Relaxed structures from a DFT study of Sb on W's site at the 1/2⟨111⟩ edge dislocation in W (Im-3m)

They can include metastable forms and reference structures, such as a clean host or a free molecule. Learned potentials proposed many of the starting structures, and made any amorphous part.

The defect in the dipole's cell (SbW608), relaxed in PBEsol with the first 428 atoms held:
609
Lattice="39.8148 0 0 0.4843 31.2347 -2.5757 0 0 7.7272" pbc="T T T"
W 0.711 15.689 -1.291
W 3.355 15.82 -1.294
W 16.659 15.759 -1.286
W 6.01 15.929 -1.294
W 14.012 15.882 -1.284
W 8.679 15.984 -1.291
W 11.351 15.967 -1.287
W 0.592 20.234 -1.29
W 3.272 20.339 -1.292
W 16.762 20.297 -1.286
W 5.967 20.417 -1.292
W 11.377 20.444 -1.288
W 14.076 20.389 -1.286
W 8.672 20.455 -1.29
W 0.388 24.712 -1.285
W 3.152 24.807 -1.289
W 16.925 24.777 -1.291
W 5.909 24.88 -1.291
W 8.663 24.918 -1.29
W 11.415 24.911 -1.289
W 14.168 24.861 -1.289
W 22.781 28.905 -1.29
W 19.92 29.047 -1.291
W 37.164 28.962 -1.287
W 40.011 29.091 -1.287
W 3.028 29.21 -1.289
W 17.08 29.177 -1.29
W 5.849 29.31 -1.29
W 14.257 29.289 -1.29
W 8.653 29.368 -1.291
W 11.45 29.361 -1.29
W 5.374 9.097 -0.057
W 7.901 9.272 -0.063
W 0.574 0.068 -0.001
W 17.627 0.074 -0.002
W 3.426 0.197 -0.001
W 14.772 0.211 -0.003
W 6.273 0.311 -0.003
W 11.928 0.324 0
W 9.102 0.365 -0.002
W 26.237 4.12 -0.001
W 29.012 4.095 0
W 31.789 4.123 0.001
W 23.455 4.192 0
W 34.573 4.195 0
W 20.657 4.295 0.002
W 37.372 4.295 -0.003
W 0.37 4.408 -0.006
W 17.84 4.415 0.005
W 3.21 4.536 -0.01
W 14.991 4.553 0.006
W 6.105 4.687 -0.01
W 12.079 4.715 -0.001
W 9.093 4.819 0
W 23.569 8.638 -0.002
W 26.292 8.576 -0.002
W 29.019 8.553 -0.001
W 31.748 8.574 0.001
W 34.474 8.634 0.002
W 20.855 8.729 0.001
W 37.193 8.722 -0.002
W 18.154 8.838 0.008
W 39.901 8.827 -0.008
W 2.76 8.949 -0.023
W 15.489 8.968 0.026
W 10.375 9.293 0.041
W 18.364 13.384 -0.001
W 39.701 13.363 0
W 2.523 13.502 -0.004
W 15.731 13.528 0.002
W 5.157 13.643 -0.005
W 7.801 13.742 -0.004
W 13.098 13.666 0.002
W 10.452 13.753 0
W 2.43 18.047 -0.005
W 5.097 18.148 -0.005
W 15.82 18.071 0.002
W 7.779 18.21 -0.003
W 10.468 18.217 0
W 13.151 18.166 0.002
W 2.308 22.552 -0.002
W 5.031 22.632 -0.004
W 15.933 22.578 -0.001
W 7.758 22.681 -0.003
W 10.486 22.687 -0.001
W 13.212 22.651 0
W 18.875 26.91 -0.005
W 39.164 26.873 0.003
W 2.158 26.983 0
W 16.072 27.02 -0.002
W 4.952 27.076 -0.002
W 7.733 27.134 -0.003
W 10.508 27.145 -0.002
W 13.285 27.104 -0.001
W 27.611 30.897 -0.001
W 30.434 30.887 0.001
W 24.773 30.992 0
W 33.269 30.965 0
W 21.919 31.124 0
W 36.119 31.087 -0.002
W 38.972 31.217 -0.001
W 12.895 9.13 0.063
W 7.845 6.914 1.249
W 25.276 1.925 1.288
W 28.078 1.872 1.288
W 30.875 1.887 1.288
W 22.458 2.027 1.288
W 33.685 1.962 1.288
W 36.509 2.071 1.286
W 19.623 2.152 1.289
W 39.346 2.193 1.285
W 2.385 2.325 1.284
W 16.77 2.29 1.288
W 13.895 2.44 1.286
W 5.261 2.468 1.286
W 8.141 2.579 1.282
W 11.014 2.568 1.288
W 28.098 6.325 1.287
W 30.85 6.332 1.288
W 22.591 6.436 1.289
W 25.346 6.362 1.287
W 33.605 6.383 1.288
W 19.829 6.534 1.292
W 36.365 6.465 1.286
W 17.058 6.646 1.3
W 39.13 6.564 1.281
W 2.091 6.674 1.271
W 4.908 6.789 1.259
W 14.248 6.765 1.31
W 11.331 6.902 1.325
W 36.219 10.936 1.29
W 20.054 11.022 1.287
W 38.894 11.047 1.287
W 17.401 11.149 1.293
W 1.731 11.175 1.279
W 4.355 11.326 1.27
W 14.775 11.3 1.302
W 6.958 11.479 1.267
W 9.565 11.543 1.288
W 12.173 11.461 1.306
W 1.592 15.734 1.284
W 17.539 15.714 1.289
W 14.896 15.844 1.292
W 4.239 15.86 1.281
W 12.24 15.945 1.29
W 6.899 15.955 1.283
W 9.57 15.986 1.287
W 1.483 20.271 1.284
W 17.653 20.261 1.288
W 4.169 20.369 1.283
W 6.868 20.435 1.285
W 12.278 20.431 1.289
W 14.973 20.361 1.29
W 9.574 20.457 1.287
W 1.309 24.746 1.289
W 17.845 24.745 1.283
W 4.072 24.835 1.286
W 15.086 24.836 1.286
W 6.828 24.898 1.285
W 9.58 24.921 1.286
W 12.332 24.899 1.287
W 35.253 28.87 1.289
W 20.871 29.001 1.285
W 38.115 29.006 1.289
W 1.141 29.131 1.288
W 18.025 29.135 1.285
W 3.97 29.246 1.286
W 6.786 29.336 1.285
W 12.383 29.343 1.285
W 15.196 29.255 1.286
W 9.586 29.374 1.285
W 3.644 8.994 2.544
W 6.228 9.16 2.504
W 8.746 9.3 2.54
W 18.579 0.028 2.575
W 1.525 0.112 2.575
W 4.377 0.238 2.574
W 15.724 0.166 2.573
W 7.218 0.338 2.571
W 12.874 0.291 2.574
W 10.042 0.362 2.574
W 27.163 4.106 2.575
W 29.937 4.099 2.576
W 32.716 4.143 2.576
W 24.384 4.164 2.575
W 35.505 4.226 2.575
W 21.591 4.258 2.577
W 38.308 4.331 2.572
W 1.313 4.449 2.568
W 18.781 4.373 2.579
W 15.946 4.505 2.583
W 4.167 4.583 2.566
W 7.089 4.737 2.574
W 13.058 4.661 2.581
W 10.076 4.81 2.566
W 24.476 8.614 2.573
W 27.2 8.563 2.574
W 29.928 8.555 2.576
W 32.656 8.59 2.577
W 21.758 8.696 2.575
W 35.381 8.661 2.577
W 19.052 8.8 2.581
W 38.098 8.755 2.572
W 0.982 8.865 2.564
W 16.375 8.921 2.593
W 13.754 9.07 2.625
W 11.222 9.255 2.642
W 19.244 13.339 2.574
W 37.936 13.276 2.577
W 0.766 13.408 2.574
W 16.608 13.479 2.577
W 3.401 13.55 2.571
W 13.976 13.623 2.578
W 6.037 13.683 2.571
W 11.336 13.732 2.577
W 8.685 13.758 2.573
W 0.66 17.966 2.572
W 16.705 18.033 2.577
W 3.317 18.084 2.57
W 14.043 18.138 2.578
W 5.99 18.174 2.571
W 8.675 18.219 2.573
W 11.364 18.205 2.576
W 0.498 22.487 2.577
W 16.838 22.548 2.574
W 3.215 22.581 2.572
W 14.12 22.63 2.576
W 5.939 22.653 2.572
W 8.667 22.688 2.573
W 11.395 22.68 2.575
W 19.814 26.871 2.57
W 40.102 26.911 2.577
W 3.09 27.016 2.574
W 17.005 26.986 2.572
W 5.88 27.1 2.573
W 8.658 27.144 2.573
W 11.433 27.137 2.574
W 14.212 27.08 2.574
W 28.553 30.881 2.576
W 31.377 30.904 2.578
W 25.72 30.953 2.575
W 34.218 31.004 2.575
W 22.871 31.078 2.576
W 37.07 31.13 2.574
W 20.015 31.216 2.575
W 3.022 6.712 3.841
W 5.87 6.835 3.829
W 5.223 11.382 3.842
W 7.826 11.514 3.846
W 26.212 1.9 3.864
W 29.01 1.869 3.864
W 31.81 1.906 3.864
W 23.399 1.989 3.863
W 34.625 1.996 3.863
W 20.57 2.109 3.864
W 37.454 2.111 3.861
W 0.48 2.236 3.86
W 17.724 2.243 3.864
W 3.342 2.372 3.86
W 14.856 2.39 3.862
W 6.223 2.512 3.862
W 11.973 2.532 3.86
W 9.099 2.584 3.859
W 26.263 6.345 3.862
W 29.015 6.322 3.863
W 31.768 6.345 3.864
W 23.51 6.408 3.863
W 34.524 6.407 3.863
W 20.75 6.499 3.866
W 37.286 6.497 3.86
W 0.238 6.599 3.854
W 17.984 6.607 3.872
W 15.193 6.724 3.884
W 8.96 6.919 3.85
W 12.319 6.864 3.899
W 20.943 10.983 3.861
W 37.113 10.971 3.865
W 18.283 11.105 3.866
W 39.78 11.088 3.86
W 2.609 11.222 3.852
W 15.648 11.246 3.874
W 13.041 11.413 3.883
W 10.437 11.53 3.874
W 39.646 15.643 3.862
W 18.419 15.668 3.863
W 2.473 15.778 3.858
W 15.778 15.802 3.867
W 5.124 15.897 3.857
W 13.127 15.916 3.867
W 7.788 15.974 3.86
W 10.46 15.981 3.864
W 2.377 20.306 3.859
W 15.868 20.331 3.865
W 5.068 20.395 3.859
W 7.77 20.447 3.861
W 13.178 20.412 3.865
W 10.476 20.453 3.863
W 18.767 24.71 3.857
W 39.28 24.678 3.868
W 2.231 24.778 3.863
W 16.005 24.808 3.861
W 4.99 24.859 3.861
W 7.746 24.911 3.861
W 10.498 24.919 3.862
W 13.25 24.882 3.862
W 36.209 28.917 3.865
W 21.824 28.954 3.861
W 39.063 29.049 3.864
W 18.971 29.092 3.86
W 2.086 29.171 3.863
W 16.137 29.217 3.861
W 4.91 29.28 3.861
W 13.319 29.319 3.861
W 7.72 29.356 3.861
W 10.518 29.371 3.861
W 16.676 0.12 5.149
W 5.325 0.277 5.149
W 13.822 0.253 5.149
W 8.161 0.356 5.148
W 36.438 4.259 5.149
W 39.246 4.369 5.146
W 2.259 4.491 5.142
W 5.133 4.634 5.141
W 11.078 4.768 5.137
W 25.384 8.593 5.149
W 39.001 8.79 5.146
W 1.873 8.905 5.135
W 4.513 9.043 5.108
W 7.064 9.223 5.073
W 20.125 13.295 5.148
W 1.645 13.455 5.149
W 4.278 13.598 5.146
W 6.918 13.717 5.147
W 1.544 18.008 5.147
W 4.206 18.118 5.146
W 6.884 18.195 5.147
W 17.742 22.515 5.148
W 4.122 22.608 5.147
W 6.848 22.669 5.148
W 20.755 26.829 5.144
W 17.939 26.949 5.147
W 6.806 27.119 5.148
W 9.583 27.148 5.149
W 15.141 27.052 5.149
W 39.438 0.025 5.15
W 2.475 0.155 5.151
W 10.984 0.347 5.151
W 25.311 4.14 5.151
W 28.088 4.098 5.151
W 30.863 4.108 5.152
W 22.524 4.224 5.152
W 33.644 4.167 5.151
W 19.72 4.334 5.154
W 16.896 4.459 5.158
W 14.028 4.606 5.156
W 8.095 4.783 5.159
W 28.11 8.556 5.15
W 30.838 8.562 5.152
W 33.565 8.611 5.153
W 22.663 8.666 5.15
W 36.287 8.69 5.151
W 19.952 8.763 5.154
W 17.263 8.878 5.163
W 14.616 9.017 5.187
W 12.057 9.2 5.225
W 9.556 9.3 5.156
W 38.819 13.319 5.152
W 17.486 13.431 5.151
W 14.854 13.577 5.154
W 12.218 13.703 5.154
W 9.568 13.762 5.15
W 17.589 17.992 5.153
W 14.932 18.106 5.154
W 9.572 18.221 5.15
W 12.259 18.189 5.153
W 1.403 22.52 5.151
W 15.027 22.606 5.151
W 9.577 22.69 5.15
W 12.304 22.668 5.151
W 38.225 26.834 5.155
W 1.223 26.947 5.152
W 4.022 27.047 5.15
W 12.358 27.123 5.15
W 26.667 30.92 5.15
W 29.493 30.878 5.151
W 32.322 30.931 5.152
W 23.822 31.034 5.152
W 35.168 31.045 5.15
W 20.968 31.17 5.151
W 38.021 31.173 5.15
W 27.145 1.883 6.44
W 29.943 1.875 6.44
W 32.746 1.932 6.439
W 24.338 1.955 6.439
W 35.567 2.032 6.438
W 21.515 2.067 6.44
W 18.675 2.197 6.44
W 38.399 2.151 6.436
W 1.431 2.28 6.436
W 15.814 2.339 6.439
W 4.301 2.42 6.437
W 12.933 2.49 6.436
W 7.182 2.55 6.436
W 10.057 2.582 6.439
W 27.181 6.332 6.438
W 29.933 6.325 6.439
W 24.428 6.383 6.439
W 32.686 6.362 6.44
W 35.444 6.435 6.438
W 21.671 6.467 6.441
W 38.208 6.53 6.435
W 1.163 6.636 6.426
W 18.907 6.569 6.446
W 3.961 6.749 6.413
W 6.849 6.882 6.393
W 21.835 10.947 6.436
W 38.005 11.008 6.439
W 0.849 11.131 6.433
W 19.167 11.063 6.44
W 16.523 11.196 6.447
W 3.483 11.273 6.424
W 6.089 11.435 6.417
W 8.694 11.537 6.429
W 16.128 6.685 6.456
W 13.293 6.811 6.466
W 10.273 6.922 6.451
W 13.906 11.357 6.457
W 11.304 11.501 6.455
W 19.297 15.621 -1.289
W 27.294 19.746 -1.317
W 32.513 19.81 -1.252
W 24.685 19.889 -1.309
W 22.071 20.048 -1.303
W 35.117 19.97 -1.271
W 37.75 20.111 -1.281
W 19.426 20.181 -1.29
W 28.3 24.335 -1.294
W 25.295 24.435 -1.32
W 34.638 24.497 -1.261
W 22.464 24.56 -1.308
W 37.434 24.606 -1.276
W 19.687 24.675 -1.297
W 28.537 28.663 -1.29
W 31.414 28.695 -1.287
W 25.661 28.756 -1.287
W 34.295 28.823 -1.287
W 29.923 19.705 -1.237
W 31.752 24.354 -1.245
W 26.535 22.053 -0.083
W 26.335 13.049 -0.001
W 29.024 13.022 0
W 31.715 13.042 0
W 23.663 13.137 -0.004
W 34.391 13.123 0.002
W 37.053 13.234 0.002
W 21.006 13.252 -0.003
W 26.371 17.533 -0.008
W 29.028 17.471 -0.001
W 31.687 17.518 0.006
W 34.322 17.643 0.006
W 23.739 17.666 -0.008
W 21.109 17.812 -0.004
W 36.954 17.787 0.003
W 18.471 17.948 0
W 39.593 17.922 -0.002
W 29.04 21.961 -0.009
W 23.975 22.229 -0.043
W 34.088 22.2 0.046
W 36.726 22.337 0.017
W 21.331 22.366 -0.016
W 18.644 22.481 -0.005
W 39.411 22.452 0.004
W 27.513 26.484 0.018
W 30.505 26.468 -0.017
W 24.565 26.641 -0.007
W 33.464 26.61 0.009
W 21.698 26.786 -0.009
W 36.339 26.752 0.009
W 31.536 22.029 0.083
W 28.139 19.715 1.233
W 25.417 10.831 1.284
W 28.12 10.787 1.287
W 30.826 10.794 1.288
W 33.53 10.845 1.291
W 22.727 10.912 1.284
W 25.473 15.332 1.282
W 28.132 15.252 1.281
W 30.81 15.262 1.289
W 33.474 15.344 1.293
W 22.817 15.441 1.281
W 36.125 15.463 1.292
W 20.177 15.576 1.285
W 38.767 15.598 1.288
W 30.768 19.731 1.314
W 25.549 19.833 1.25
W 33.379 19.862 1.309
W 22.945 19.998 1.271
W 35.991 20.019 1.303
W 20.31 20.139 1.281
W 38.635 20.154 1.289
W 29.658 24.338 1.291
W 26.271 24.375 1.251
W 32.733 24.409 1.324
W 23.399 24.523 1.263
W 35.576 24.532 1.31
W 20.61 24.638 1.276
W 38.359 24.643 1.296
W 26.621 28.715 1.289
W 29.498 28.66 1.291
W 32.373 28.732 1.287
W 23.739 28.855 1.287
W 27.371 21.992 2.496
W 24.835 22.182 2.515
W 27.231 13.035 2.573
W 29.921 13.021 2.576
W 24.551 13.104 2.573
W 32.606 13.068 2.577
W 21.89 13.211 2.572
W 35.28 13.157 2.578
W 29.924 17.437 2.555
W 27.257 17.51 2.569
W 24.612 17.616 2.564
W 32.567 17.557 2.579
W 35.199 17.693 2.582
W 21.986 17.767 2.572
W 37.834 17.832 2.576
W 19.35 17.903 2.575
W 29.855 21.998 2.588
W 34.956 22.247 2.611
W 22.218 22.321 2.554
W 19.541 22.445 2.567
W 37.617 22.378 2.587
W 28.519 26.437 2.583
W 31.509 26.508 2.578
W 25.533 26.585 2.568
W 22.648 26.74 2.566
W 34.43 26.661 2.585
W 37.283 26.793 2.583
W 32.373 22.084 2.651
W 26.367 19.789 3.831
W 23.806 19.945 3.841
W 27.257 24.35 3.819
W 24.344 24.482 3.837
W 21.536 24.599 3.847
W 26.316 10.811 3.862
W 29.022 10.785 3.863
W 31.728 10.807 3.864
W 23.623 10.882 3.859
W 34.426 10.874 3.867
W 29.027 15.243 3.863
W 26.352 15.291 3.856
W 31.703 15.28 3.87
W 23.699 15.4 3.856
W 34.359 15.381 3.87
W 21.057 15.53 3.86
W 37.006 15.508 3.866
Sb 29.03 19.7 3.86
W 31.695 19.767 3.894
W 34.256 19.918 3.887
W 21.184 20.095 3.855
W 36.877 20.067 3.872
W 18.542 20.221 3.862
W 39.518 20.194 3.864
W 30.759 24.336 3.905
W 33.69 24.455 3.893
W 36.507 24.569 3.881
W 27.58 28.677 3.862
W 30.455 28.665 3.868
W 24.699 28.805 3.863
W 33.335 28.776 3.864
W 25.445 13.077 5.149
W 22.776 13.172 5.148
W 25.492 17.576 5.147
W 22.863 17.717 5.144
W 28.214 22.004 5.126
W 25.695 22.116 5.081
W 23.102 22.276 5.119
W 20.438 22.407 5.141
W 29.503 26.427 5.149
W 26.514 26.531 5.149
W 23.602 26.693 5.143
W 28.127 13.024 5.151
W 30.819 13.029 5.153
W 33.501 13.093 5.153
W 36.167 13.195 5.154
W 28.133 17.442 5.171
W 30.801 17.498 5.157
W 33.448 17.595 5.162
W 36.076 17.741 5.155
W 20.229 17.858 5.15
W 38.714 17.877 5.152
W 30.696 21.971 5.222
W 33.228 22.154 5.217
W 35.838 22.292 5.175
W 38.514 22.416 5.16
W 32.493 26.559 5.161
W 35.386 26.707 5.161
W 27.218 10.798 6.438
W 29.924 10.786 6.439
W 32.629 10.825 6.441
W 24.518 10.852 6.435
W 35.325 10.902 6.442
W 29.921 15.248 6.445
W 27.244 15.269 6.437
W 32.583 15.318 6.444
W 24.582 15.36 6.433
W 35.242 15.421 6.445
W 21.936 15.484 6.434
W 37.886 15.553 6.441
